Relaxed structures from a DFT study of one added water molecule (whole or as two hydroxyls) in amorphous In-Ga oxide (In:Ga = 1:2)

They can include metastable forms and reference structures, such as a clean host or a free molecule. Learned potentials proposed many of the starting structures, and made any amorphous part.

A periodic cell (Ga48H2In24O109), relaxed in r2SCAN:
183
Lattice="13.1128 0 0 0 13.1128 0 0 0 13.1128" pbc="T T T"
O 7.696 11.738 0.02
O 12.441 12.569 0.044
Ga 6.169 8.596 0.082
Ga 2.017 6.942 0.238
In 7.016 5.074 0.4
In 11.707 10.639 0.379
O 1.971 11.007 0.387
O 10.73 4.16 0.54
O 11.36 7.196 0.494
O 8.049 3.21 0.622
In 12.817 3.934 0.592
O 3.367 5.767 0.612
Ga 1.103 12.666 0.663
O 2.989 2.75 0.936
In 9.356 7.649 0.955
O 7.735 8.951 0.976
O 5.831 0.692 1.082
In 11.241 0.947 1.108
O 4.684 8.807 1.13
In 3.961 10.98 1.305
Ga 4.177 1.453 1.546
O 1.049 7.821 1.489
O 10.186 9.755 1.481
O 12.944 2.065 1.613
Ga 9.365 3.783 1.822
In 8.459 10.957 1.786
Ga 12.531 7.017 1.889
O 3.33 12.988 1.958
In 3.848 4.359 2.131
O 8.31 5.333 2.13
O 12.945 5.26 2.182
O 5.556 5.803 2.237
O 12.645 10.289 2.405
O 10.799 12.496 2.424
O 10.111 2.257 2.466
O 5.81 11.262 2.463
O 0.636 12.82 2.513
O 8.232 12.938 2.528
Ga 4.747 7.577 2.559
Ga 6.444 13.051 2.697
O 4.751 2.614 2.906
O 10.046 7.607 2.945
In 1.352 9.106 3.076
Ga 11.057 9.242 3.128
O 2.881 10.445 3.062
Ga 0.18 1.501 3.38
O 3.136 7.352 3.375
O 12.515 8.005 3.512
Ga 12.249 11.822 3.484
O 2.402 4.101 3.63
Ga 6.868 5.343 3.555
Ga 0.67 4.65 3.653
O 5.943 8.38 3.729
O 8.114 10.166 3.742
In 2.349 12.392 3.755
In 9.74 0.728 3.859
Ga 6.254 10.18 3.907
O 7.124 3.572 4.012
O 12.786 3.172 4.124
O 1.822 1.324 4.315
O 5.97 0.549 4.372
O 12.029 0.474 4.445
Ga 9.615 6.595 4.405
O 10.819 10.554 4.442
Ga 5.747 2.396 4.553
O 10.015 4.79 4.555
O 7.804 6.546 4.605
Ga 2.643 2.794 5.005
O 0.498 5.827 4.97
O 5.412 5.814 4.983
Ga 9.094 11.005 5.028
O 0.389 11.448 4.99
Ga 11.314 3.56 5.147
Ga 3.065 7.417 5.216
O 1.57 8.589 5.251
O 8.627 12.749 5.26
O 10.051 2.238 5.425
Ga 6.275 7.45 5.391
O 6.041 10.929 5.547
O 4.356 3.196 5.565
In 12.683 7.538 5.604
O 2.925 11.902 5.646
In 8.443 3.487 5.651
O 10.518 7.539 5.727
O 4.568 8.251 5.959
Ga 6.978 0.122 6.212
Ga 4.361 4.977 6.245
O 6.856 2.072 6.263
O 2.782 5.938 6.282
In 12.753 12.871 6.342
Ga 4.541 11.507 6.394
H 2.678 0.251 6.545
O 1.769 3.468 6.506
In 1.509 10.265 6.483
O 12.159 4.22 6.615
Ga 0.942 5.118 6.663
O 9.149 10.248 6.739
O 7.242 7.892 6.93
Ga 10.552 8.988 6.926
O 12.379 9.092 7.018
O 2.764 1.036 7.136
O 7.696 4.678 7.118
O 5.252 12.975 7.213
O 0.026 6.516 7.48
O 3.538 10.337 7.543
O 10.988 12.809 7.524
O 13.082 1.314 7.674
Ga 4.687 8.813 7.701
O 7.868 12.556 7.758
O 4.966 4.776 7.937
In 8.495 6.353 7.942
Ga 7.749 9.445 7.887
Ga 1.43 2.374 7.972
O 0.962 11.63 7.975
In 6.369 3.248 8.126
O 9.522 8.144 8.284
Ga 11.794 4.273 8.382
O 6.026 9.893 8.377
Ga 9.527 11.825 8.357
Ga 4.059 0.736 8.486
O 1.6 8.99 8.588
Ga 11.57 0.987 8.745
O 10.06 5.019 8.678
O 4.404 7.342 8.675
Ga 0.149 7.851 8.727
O 8.139 2.352 8.781
O 0.502 3.99 8.838
O 10.928 10.532 8.911
O 11.064 2.677 9.113
Ga 2.48 10.771 9.187
O 5.506 1.612 9.283
O 2.7 2.091 9.306
Ga 9.398 3.428 9.403
O 8.525 10.327 9.38
In 7.398 0.514 9.488
Ga 5.401 5.852 9.473
In 12.711 11.25 9.537
O 7.207 6.61 9.646
O 3.598 12.418 9.714
Ga 10.177 9.046 9.807
H 2.942 2.851 9.876
O 11.859 8.226 9.917
O 9.444 13.054 9.871
O 1.009 6.773 10.139
In 2.919 7.731 10.121
O 12.111 0.026 10.247
O 6.063 4.109 10.164
O 3.619 9.728 10.255
In 5.406 10.612 10.292
O 1.28 10.963 10.664
In 0.818 4.707 10.793
O 6.683 12.127 10.771
O 4.256 6.265 10.899
O 11.715 5.349 11.073
Ga 5.571 2.657 11.189
O 9.215 3.584 11.219
O 2.819 3.916 11.268
Ga 7.778 7.256 11.269
O 9.198 8.517 11.32
Ga 10.605 12.877 11.309
O 6.532 9.299 11.518
In 8.295 10.58 11.505
Ga 3.46 12.978 11.515
O 7.037 1.448 11.659
In 12.434 7.297 11.72
O 4.17 1.576 11.774
O 10.337 11.147 11.884
Ga 10.239 4.921 12.034
O 0.531 3.012 12.084
Ga 4.043 4.999 12.143
O 2.394 8.277 12.15
Ga 1.457 9.866 12.16
Ga 8.595 2.215 12.329
Ga 2.319 2.4 12.344
O 1.969 0.509 12.425
O 12.825 9.32 12.358
O 10.029 1.063 12.52
O 8.868 6.111 12.475
O 4.64 11.855 12.473
O 6.457 6.87 12.575
Ga 6.332 12.873 12.591
O 0.675 5.832 12.701
O 5.397 3.931 12.787

A periodic cell (Ga48H2In24O109), relaxed in HSE06:
183
Lattice="13.1128 0 0 0 13.1128 0 0 0 13.1128" pbc="T T T"
O 7.679 11.702 0.01
Ga 6.181 8.595 0.087
O 12.423 12.558 0.057
Ga 2.021 6.944 0.233
In 7.005 5.08 0.397
In 11.701 10.628 0.377
O 1.977 11.019 0.375
O 11.369 7.216 0.497
O 8.042 3.224 0.586
In 12.793 3.936 0.599
O 10.719 4.173 0.551
O 3.356 5.751 0.602
Ga 1.082 12.657 0.651
O 3.014 2.744 0.936
In 9.373 7.651 0.959
O 7.75 8.929 0.978
O 5.848 0.69 1.086
In 11.225 0.945 1.11
O 4.706 8.816 1.14
In 3.957 10.996 1.316
O 1.067 7.819 1.497
O 10.188 9.768 1.491
Ga 4.202 1.457 1.558
O 12.904 2.073 1.621
Ga 9.341 3.772 1.804
In 8.44 10.93 1.776
Ga 12.546 7.027 1.883
O 3.381 12.993 2
In 3.84 4.359 2.124
O 8.284 5.311 2.125
O 12.956 5.269 2.168
O 5.538 5.807 2.244
O 10.066 2.242 2.448
O 12.645 10.301 2.408
O 10.814 12.527 2.446
O 5.804 11.258 2.472
O 0.651 12.833 2.506
O 8.235 12.896 2.527
Ga 4.753 7.585 2.568
Ga 6.452 13.039 2.698
O 4.763 2.636 2.9
O 10.056 7.604 2.938
O 2.849 10.467 3.046
In 1.35 9.113 3.071
Ga 11.062 9.248 3.13
Ga 0.174 1.511 3.379
O 3.145 7.38 3.383
O 12.525 8.018 3.505
Ga 12.257 11.834 3.482
O 2.392 4.111 3.616
Ga 0.662 4.661 3.645
Ga 6.859 5.347 3.554
O 5.94 8.382 3.745
O 8.111 10.172 3.742
In 2.354 12.414 3.749
In 9.73 0.725 3.849
Ga 6.257 10.178 3.91
O 7.117 3.584 4.029
O 12.776 3.188 4.114
O 1.821 1.344 4.3
O 12.041 0.488 4.45
O 6 0.568 4.366
Ga 9.615 6.596 4.396
O 10.816 10.56 4.434
Ga 5.745 2.405 4.551
O 10.008 4.796 4.569
O 7.807 6.552 4.588
Ga 2.632 2.814 4.997
O 0.484 5.839 4.959
O 5.428 5.815 4.988
Ga 9.095 11.006 5.024
O 0.376 11.468 5.008
Ga 11.308 3.568 5.143
Ga 3.067 7.431 5.218
O 1.575 8.612 5.253
O 8.63 12.75 5.255
O 10.04 2.248 5.398
Ga 6.284 7.446 5.398
O 4.345 3.204 5.549
O 6.026 10.921 5.542
In 8.44 3.493 5.643
In 12.698 7.558 5.603
O 2.929 11.908 5.631
O 10.538 7.541 5.696
O 4.573 8.233 5.974
Ga 6.988 0.142 6.218
Ga 4.366 4.98 6.236
O 6.856 2.084 6.272
O 2.786 5.932 6.254
In 12.725 12.881 6.334
Ga 4.541 11.515 6.389
H 2.684 0.267 6.547
O 1.757 3.473 6.506
In 1.53 10.298 6.461
O 12.159 4.218 6.611
Ga 0.939 5.127 6.638
O 9.152 10.231 6.728
O 7.262 7.877 6.932
Ga 10.542 8.963 6.906
O 12.361 9.084 7.024
O 2.772 1.04 7.143
O 7.746 4.655 7.147
O 5.255 12.976 7.209
O 0.055 6.526 7.464
O 3.536 10.341 7.532
O 10.999 12.794 7.549
O 13.098 1.291 7.682
Ga 4.671 8.813 7.706
O 7.881 12.57 7.758
O 5.005 4.79 7.913
Ga 7.747 9.441 7.872
Ga 1.429 2.38 7.974
In 8.494 6.342 7.971
O 0.974 11.603 7.984
In 6.377 3.247 8.134
O 9.537 8.125 8.276
Ga 11.792 4.251 8.374
O 6.025 9.875 8.372
Ga 9.525 11.816 8.38
Ga 4.058 0.732 8.493
O 1.613 8.972 8.608
O 10.074 5.011 8.696
O 4.4 7.347 8.688
Ga 0.165 7.837 8.733
Ga 11.591 0.978 8.753
O 8.122 2.348 8.825
O 0.479 3.967 8.864
O 10.927 10.537 8.961
O 11.048 2.656 9.08
Ga 2.475 10.76 9.187
O 5.51 1.602 9.275
O 2.704 2.107 9.292
Ga 9.4 3.422 9.402
O 8.518 10.32 9.359
In 7.387 0.5 9.489
Ga 5.394 5.849 9.47
In 12.717 11.255 9.527
O 7.208 6.595 9.659
O 3.577 12.425 9.72
Ga 10.194 9.021 9.794
H 2.926 2.851 9.885
O 11.872 8.204 9.921
O 9.417 13.024 9.896
O 1.02 6.755 10.139
In 2.917 7.731 10.124
O 6.033 4.097 10.151
O 3.634 9.729 10.242
O 12.097 0.013 10.255
In 5.423 10.582 10.283
O 1.268 10.942 10.659
In 0.809 4.705 10.805
O 6.665 12.114 10.765
O 4.246 6.255 10.892
O 11.716 5.352 11.106
Ga 5.57 2.647 11.185
O 9.233 3.578 11.216
O 2.804 3.909 11.269
Ga 7.779 7.263 11.273
O 9.193 8.522 11.293
Ga 10.593 12.869 11.318
O 6.546 9.295 11.523
In 8.302 10.581 11.482
Ga 3.461 12.981 11.519
O 7.032 1.435 11.66
In 12.439 7.292 11.724
O 4.161 1.581 11.762
O 10.319 11.154 11.914
Ga 10.23 4.923 12.042
O 0.537 3.03 12.115
Ga 4.035 4.99 12.133
O 2.39 8.281 12.146
Ga 1.451 9.866 12.163
Ga 8.591 2.211 12.312
O 1.975 0.512 12.443
Ga 2.32 2.402 12.357
O 12.826 9.314 12.374
O 10.026 1.064 12.521
O 8.874 6.126 12.482
O 4.633 11.872 12.492
O 6.465 6.872 12.578
Ga 6.33 12.857 12.595
O 0.673 5.849 12.7
O 5.402 3.942 12.768

A periodic cell (Ga48H2In24O109), relaxed in r2SCAN:
183
Lattice="13.1128 0 0 0 13.1128 0 0 0 13.1128" pbc="T T T"
O 7.58 11.73 0.041
Ga 6.12 8.525 0.125
Ga 2.017 6.896 0.203
O 1.99 11.012 0.335
In 7.129 5.06 0.392
In 11.679 10.797 0.391
In 12.905 4.045 0.463
O 10.83 4.286 0.543
O 11.376 7.206 0.481
O 3.279 5.613 0.579
Ga 1.229 12.688 0.703
O 8.238 3.27 0.784
O 3.027 2.694 0.928
In 9.365 7.724 0.883
In 11.391 1.008 1.048
O 7.667 8.916 1.018
O 5.834 0.626 1.225
O 4.646 8.714 1.187
In 3.958 10.881 1.332
O 1.074 7.823 1.446
O 10.156 9.795 1.399
O 13.109 2.175 1.526
Ga 4.186 1.387 1.577
In 8.369 10.884 1.763
Ga 12.56 7.008 1.852
O 3.194 12.955 1.857
Ga 9.575 3.955 1.989
O 0.024 5.29 2.12
O 8.211 5.447 2.146
In 3.849 4.31 2.171
O 10.853 12.482 2.262
O 10.28 2.251 2.393
O 5.46 5.768 2.355
O 12.629 10.276 2.371
O 0.602 12.866 2.501
O 8.214 12.851 2.521
O 5.743 11.216 2.577
Ga 4.736 7.535 2.651
Ga 6.439 12.978 2.789
O 9.969 7.72 2.886
O 4.661 2.543 3.003
O 2.821 10.435 3.035
In 1.325 9.077 3.079
Ga 11.041 9.269 3.057
Ga 0.174 1.513 3.346
O 3.103 7.395 3.446
Ga 12.224 11.829 3.445
O 12.499 7.971 3.475
O 2.361 4.144 3.645
O 10.281 4.84 3.626
Ga 6.875 5.283 3.581
In 9.698 0.676 3.697
Ga 0.603 4.626 3.683
O 5.947 8.35 3.812
O 8.089 10.148 3.763
In 2.287 12.37 3.765
Ga 6.251 10.158 4.012
O 12.741 3.13 4.167
O 7.119 3.562 4.188
Ga 9.604 6.523 4.204
O 1.805 1.322 4.335
O 5.973 0.521 4.442
O 11.973 0.475 4.378
O 10.8 10.578 4.374
Ga 5.733 2.375 4.623
Ga 11.053 3.546 4.744
O 7.848 6.409 4.703
O 0.375 11.463 4.902
Ga 2.619 2.826 4.956
Ga 9.095 11.013 5.015
O 9.805 2.239 5.1
O 0.236 5.623 5.114
O 5.378 5.819 5.071
O 8.618 12.745 5.242
Ga 3.071 7.505 5.279
O 1.505 8.579 5.278
Ga 6.288 7.406 5.439
O 4.306 3.174 5.621
O 10.463 7.422 5.613
In 12.629 7.514 5.556
O 6.067 10.991 5.634
O 2.922 11.74 5.577
In 8.373 3.351 5.982
O 4.568 8.282 6.042
Ga 6.956 0.049 6.202
O 10.676 4.382 6.343
Ga 4.348 4.957 6.294
O 2.773 5.974 6.299
In 12.696 12.9 6.292
O 6.745 2 6.377
Ga 4.488 11.488 6.417
O 1.704 3.487 6.458
In 1.478 10.326 6.462
O 9.114 10.212 6.711
Ga 1.069 5.231 6.757
Ga 10.4 8.835 6.826
O 7.209 7.9 6.956
O 12.207 9.034 7.012
O 7.423 4.691 7.188
O 5.083 13.012 7.216
O 0.017 6.592 7.429
O 10.883 12.848 7.437
O 12.881 1.493 7.504
O 3.539 10.333 7.598
Ga 4.675 8.783 7.815
O 0.761 11.782 7.774
O 7.795 12.547 7.784
Ga 7.725 9.469 7.907
Ga 1.24 2.503 7.965
Ga 11.347 4.277 8.01
In 8.36 6.341 7.98
O 4.697 4.665 8.065
In 6.205 3.191 8.219
O 9.444 8.146 8.294
Ga 9.514 11.843 8.341
O 0.063 4.146 8.398
O 2.521 1.4 8.529
O 1.466 9.15 8.465
O 6.019 9.846 8.479
Ga 4.085 0.57 8.62
Ga 11.431 1.047 8.643
Ga 0.016 8 8.618
O 8.081 2.387 8.729
O 4.363 7.244 8.709
H 3.123 4.421 8.807
O 9.842 5.103 8.85
O 10.882 2.731 9.013
O 10.934 10.646 9.01
Ga 2.544 10.63 9.233
O 5.45 1.567 9.42
O 2.383 4.05 9.356
O 8.53 10.368 9.376
In 7.414 0.541 9.548
Ga 9.251 3.465 9.53
In 12.755 11.395 9.474
Ga 5.374 5.787 9.562
O 7.103 6.646 9.691
O 9.466 0.027 9.809
Ga 10.153 9.119 9.781
O 3.697 12.221 9.828
O 11.796 8.25 9.896
O 0.932 6.867 10.004
O 12.11 0.165 10.16
H 2.929 3.612 10.162
O 6.066 4.077 10.23
In 2.878 7.604 10.161
O 3.673 9.528 10.196
In 0.524 4.837 10.444
In 5.393 10.568 10.413
O 1.308 10.956 10.615
O 6.691 12.116 10.786
O 4.072 6.028 10.906
O 11.66 5.444 11.055
Ga 10.623 12.972 11.247
Ga 5.497 2.568 11.266
O 3.524 3.253 11.339
O 9.191 3.645 11.325
Ga 7.687 7.39 11.275
O 9.192 8.593 11.329
O 6.572 9.197 11.541
In 8.29 10.656 11.519
Ga 3.52 12.752 11.638
O 7.201 1.494 11.675
In 12.403 7.397 11.709
O 0.72 3.23 11.869
O 10.304 11.295 11.917
O 4.742 0.979 12.021
Ga 10.222 5.005 12.065
O 2.333 8.265 12.127
Ga 4.149 4.837 12.235
Ga 1.4 9.871 12.156
O 12.758 9.41 12.349
O 2.05 0.514 12.356
Ga 2.269 2.357 12.386
O 10.16 1.162 12.484
Ga 8.669 2.252 12.475
O 8.85 6.202 12.472
O 4.642 11.509 12.502
O 0.671 5.874 12.55
O 6.374 6.81 12.57
Ga 6.26 12.968 12.582
O 5.525 3.859 12.937
O 12.589 12.64 13.102

A periodic cell (Ga48H2In24O109), relaxed in HSE06:
183
Lattice="13.1128 0 0 0 13.1128 0 0 0 13.1128" pbc="T T T"
O 7.596 11.75 0.033
O 12.566 12.633 0.011
Ga 6.152 8.556 0.137
Ga 2.011 6.893 0.226
O 1.996 11.039 0.29
In 7.149 5.065 0.409
In 11.702 10.777 0.365
In 12.885 4.021 0.464
O 10.828 4.279 0.549
O 11.387 7.238 0.465
O 3.263 5.597 0.587
O 8.27 3.286 0.727
Ga 1.21 12.692 0.7
In 9.4 7.802 0.811
O 3.035 2.683 0.934
O 7.708 8.976 0.988
In 11.346 0.993 1.059
O 5.818 0.616 1.226
O 4.687 8.734 1.202
In 3.941 10.887 1.339
O 10.171 9.836 1.395
O 13.051 2.159 1.526
O 1.077 7.809 1.478
Ga 4.17 1.369 1.584
Ga 12.55 7.018 1.846
In 8.409 10.943 1.759
O 3.18 12.949 1.876
Ga 9.567 3.942 1.994
O 0.002 5.293 2.078
In 3.863 4.294 2.16
O 8.178 5.364 2.192
O 10.824 12.502 2.296
O 10.235 2.239 2.414
O 5.439 5.775 2.378
O 12.62 10.28 2.368
O 0.589 12.875 2.5
O 5.707 11.233 2.595
O 8.209 12.88 2.554
Ga 4.754 7.553 2.661
O 9.939 7.735 2.831
Ga 6.431 12.98 2.786
O 4.644 2.524 3.001
O 2.761 10.445 2.996
In 1.301 9.067 3.1
Ga 11.029 9.274 3.052
Ga 0.154 1.523 3.344
Ga 12.212 11.834 3.428
O 3.127 7.434 3.452
O 12.458 7.977 3.469
O 2.367 4.111 3.614
Ga 0.626 4.641 3.62
O 10.277 4.848 3.641
Ga 6.841 5.265 3.606
In 9.705 0.711 3.747
O 5.952 8.381 3.834
O 8.082 10.207 3.752
In 2.257 12.364 3.763
Ga 6.253 10.191 4.016
O 12.755 3.171 4.12
Ga 9.572 6.534 4.139
O 7.041 3.526 4.195
O 5.957 0.506 4.443
O 11.953 0.498 4.38
O 1.776 1.317 4.351
O 10.789 10.579 4.37
Ga 5.653 2.337 4.625
O 7.839 6.41 4.685
Ga 11.102 3.618 4.793
O 0.349 11.473 4.891
Ga 2.561 2.835 4.968
O 0.493 5.797 4.962
Ga 9.099 11.03 5.021
O 5.42 5.809 5.071
O 9.842 2.334 5.186
Ga 3.069 7.533 5.272
O 1.492 8.588 5.276
O 8.628 12.767 5.259
Ga 6.299 7.413 5.437
O 4.254 3.175 5.623
O 10.428 7.429 5.562
In 12.572 7.456 5.553
O 6.053 11.048 5.637
O 2.906 11.687 5.551
In 8.245 3.26 5.934
O 4.578 8.274 6.054
Ga 6.909 13.108 6.199
O 11.25 4.567 6.311
Ga 4.394 4.952 6.285
O 2.859 5.997 6.303
In 12.667 12.885 6.27
O 6.669 1.958 6.398
Ga 4.455 11.486 6.43
O 1.626 3.514 6.463
In 1.458 10.322 6.451
Ga 1.154 5.289 6.627
O 9.092 10.184 6.698
Ga 10.368 8.804 6.811
O 7.213 7.865 6.97
O 12.174 8.941 7.011
O 7.487 4.634 7.196
O 5.009 13.011 7.236
O 0.072 6.516 7.422
O 10.866 12.801 7.432
O 12.879 1.449 7.482
O 3.536 10.321 7.609
O 0.724 11.78 7.739
Ga 4.661 8.765 7.825
O 7.765 12.525 7.783
Ga 7.719 9.436 7.92
Ga 1.172 2.523 7.993
Ga 11.435 4.23 8.038
O 4.778 4.699 8.047
In 8.37 6.312 7.982
In 6.191 3.173 8.256
O 9.434 8.122 8.292
O 1.424 9.176 8.414
Ga 9.49 11.82 8.354
O 6.013 9.812 8.492
Ga 4.03 0.585 8.644
Ga 11.434 1.006 8.611
O 2.527 1.529 8.574
O 0.069 3.989 8.641
Ga 0.036 7.957 8.601
O 4.362 7.244 8.748
O 8.03 2.356 8.768
H 3.2 4.563 8.811
O 9.868 5.05 8.769
O 10.803 2.662 8.88
O 10.924 10.62 9.011
Ga 2.527 10.601 9.23
O 5.424 1.552 9.43
O 2.477 4.239 9.392
O 8.525 10.339 9.376
In 12.741 11.375 9.434
In 7.378 0.51 9.546
Ga 9.244 3.444 9.478
Ga 5.403 5.791 9.584
O 7.138 6.62 9.705
Ga 10.161 9.09 9.774
O 3.644 12.226 9.838
O 9.418 13.087 9.825
O 11.801 8.214 9.877
O 0.961 6.892 10.013
O 12.077 0.13 10.136
H 2.982 3.729 10.119
O 6.052 4.066 10.244
In 2.913 7.576 10.224
O 3.654 9.522 10.21
In 5.38 10.546 10.416
In 0.555 4.856 10.499
O 1.27 10.917 10.585
O 6.665 12.092 10.785
O 4.163 6.071 10.97
O 11.664 5.447 11.072
Ga 10.601 12.952 11.239
Ga 5.484 2.557 11.276
O 9.237 3.624 11.276
Ga 7.702 7.381 11.288
O 9.197 8.587 11.332
O 3.553 3.264 11.366
O 6.577 9.202 11.538
In 8.284 10.658 11.514
O 7.186 1.484 11.674
In 12.406 7.392 11.696
Ga 3.509 12.739 11.654
O 0.751 3.251 11.911
O 10.297 11.281 11.921
O 4.735 0.964 12.023
Ga 10.224 4.987 12.065
Ga 1.408 9.866 12.143
O 2.351 8.267 12.162
Ga 4.165 4.835 12.258
O 12.774 9.392 12.348
O 2.049 0.523 12.37
Ga 8.67 2.252 12.429
Ga 2.294 2.361 12.387
O 10.152 1.147 12.475
O 0.672 5.894 12.544
O 8.872 6.198 12.485
O 4.638 11.504 12.515
O 6.431 6.836 12.614
Ga 6.25 12.962 12.585
O 5.544 3.88 12.971

A periodic cell (Ga48In24O108), relaxed in r2SCAN:
180
Lattice="13.1128 0 0 0 13.1128 0 0 0 13.1128" pbc="T T T"
O 12.539 12.639 0.012
Ga 6.138 8.558 0.129
O 7.605 11.777 0.052
O 5.385 4.007 0.178
Ga 2.008 6.914 0.208
O 1.975 11.018 0.343
In 11.709 10.763 0.389
In 7.11 5.109 0.489
O 11.371 7.257 0.489
In 12.893 3.986 0.553
O 10.828 4.295 0.622
O 3.233 5.629 0.566
O 8.26 3.324 0.727
Ga 1.197 12.695 0.69
In 9.376 7.792 0.877
O 2.994 2.628 0.957
O 7.685 8.985 1.011
In 11.309 0.995 1.085
O 5.833 0.636 1.21
O 4.669 8.742 1.2
In 3.966 10.886 1.333
O 1.068 7.866 1.44
O 10.168 9.834 1.428
O 13.061 2.096 1.51
Ga 4.171 1.357 1.601
In 8.409 10.97 1.784
Ga 12.563 7.043 1.851
O 3.213 12.919 1.865
Ga 9.548 3.951 2.05
In 4.014 4.273 2.029
O 0.01 5.325 2.102
O 8.249 5.397 2.251
O 5.514 5.849 2.397
O 12.641 10.287 2.381
O 10.838 12.504 2.35
O 10.23 2.267 2.472
O 0.62 12.848 2.509
O 5.768 11.246 2.581
O 8.248 12.927 2.583
Ga 4.747 7.581 2.683
Ga 6.462 13.013 2.781
O 9.954 7.744 2.899
O 4.655 2.487 3.037
O 2.84 10.426 3.047
In 1.36 9.049 3.115
Ga 11.053 9.287 3.078
Ga 0.222 1.517 3.332
O 3.111 7.431 3.469
O 12.482 7.992 3.485
Ga 12.254 11.837 3.452
O 2.507 4.153 3.554
Ga 0.777 4.692 3.59
Ga 6.849 5.306 3.663
In 9.77 0.732 3.82
O 10.274 4.829 3.848
O 5.965 8.393 3.845
O 8.122 10.208 3.776
In 2.315 12.361 3.761
O 12.865 3.207 4.014
Ga 6.283 10.196 4.016
O 7.094 3.53 4.153
Ga 9.587 6.55 4.214
O 1.86 1.319 4.293
O 12.024 0.514 4.409
O 10.834 10.578 4.419
O 6.002 0.503 4.465
Ga 5.708 2.341 4.639
O 7.843 6.446 4.744
Ga 2.682 2.839 4.872
Ga 11.292 3.626 4.872
O 0.627 5.88 4.905
O 0.387 11.452 4.927
Ga 9.136 11.04 5.04
O 5.412 5.799 5.108
O 10.025 2.362 5.33
Ga 3.04 7.43 5.308
O 1.514 8.573 5.307
O 8.688 12.787 5.306
Ga 6.269 7.428 5.47
In 12.628 7.478 5.564
O 2.929 11.759 5.591
O 4.327 3.157 5.655
O 10.464 7.38 5.667
O 6.099 11.025 5.652
In 8.333 3.294 5.868
O 4.55 8.255 6.05
Ga 6.956 0.021 6.225
Ga 4.37 4.937 6.347
In 12.734 12.852 6.308
O 6.773 1.981 6.397
O 1.702 3.431 6.386
O 12.034 4.339 6.381
O 2.805 5.929 6.375
Ga 4.497 11.485 6.421
In 1.521 10.295 6.467
Ga 1.006 5.148 6.596
O 9.141 10.212 6.728
Ga 10.435 8.834 6.853
O 7.21 7.906 6.991
O 12.248 8.982 7.031
O 7.596 4.657 7.163
O 5.079 13.02 7.21
O 0.01 6.476 7.436
O 12.983 1.382 7.549
O 10.937 12.814 7.459
O 3.544 10.317 7.584
Ga 4.696 8.781 7.812
O 0.855 11.706 7.85
O 7.818 12.543 7.808
Ga 1.292 2.458 7.925
Ga 7.735 9.477 7.924
In 8.417 6.347 7.964
Ga 11.695 4.266 8.132
O 4.918 4.701 8.058
In 6.332 3.221 8.257
O 9.465 8.141 8.31
Ga 9.539 11.826 8.356
O 1.522 9.047 8.521
O 6.025 9.881 8.463
Ga 4.103 0.6 8.609
O 10.024 5.034 8.595
Ga 0.061 7.9 8.622
Ga 11.503 0.997 8.678
O 2.692 1.683 8.674
O 0.422 4.005 8.72
O 4.417 7.267 8.737
O 8.17 2.394 8.784
O 11.049 2.719 9.019
O 10.953 10.608 9.001
Ga 2.535 10.647 9.212
O 5.515 1.562 9.375
O 8.55 10.358 9.397
Ga 9.415 3.481 9.46
In 12.764 11.333 9.514
In 7.478 0.546 9.582
Ga 5.377 5.778 9.579
O 7.173 6.572 9.708
O 9.531 0.026 9.809
Ga 10.172 9.098 9.801
O 3.677 12.254 9.794
O 11.821 8.216 9.88
O 0.962 6.788 10.025
In 2.882 7.627 10.13
O 12.152 0.115 10.198
O 3.675 9.564 10.199
O 6.062 4.069 10.358
In 5.402 10.576 10.41
O 1.335 10.96 10.632
In 0.55 4.821 10.658
O 6.709 12.114 10.788
O 4.082 6.059 10.911
Ga 5.339 2.504 11.098
O 11.627 5.435 11.067
O 3.525 3.299 11.334
O 9.264 3.662 11.261
Ga 7.713 7.359 11.291
Ga 10.654 12.965 11.286
O 9.218 8.572 11.351
O 6.591 9.206 11.534
In 8.291 10.649 11.547
Ga 3.489 12.72 11.625
O 7.184 1.491 11.663
In 12.383 7.398 11.712
O 10.309 11.28 11.928
O 4.718 0.96 11.974
O 0.73 3.204 11.979
Ga 10.221 4.997 12.135
O 2.332 8.261 12.112
Ga 4.149 4.849 12.224
Ga 1.422 9.866 12.159
O 2.038 0.503 12.35
O 12.765 9.418 12.306
Ga 2.328 2.349 12.37
Ga 8.646 2.298 12.41
O 10.136 1.175 12.487
O 8.858 6.203 12.534
O 4.637 11.503 12.489
O 0.623 5.897 12.597
O 6.402 6.838 12.593
Ga 6.273 13.001 12.569
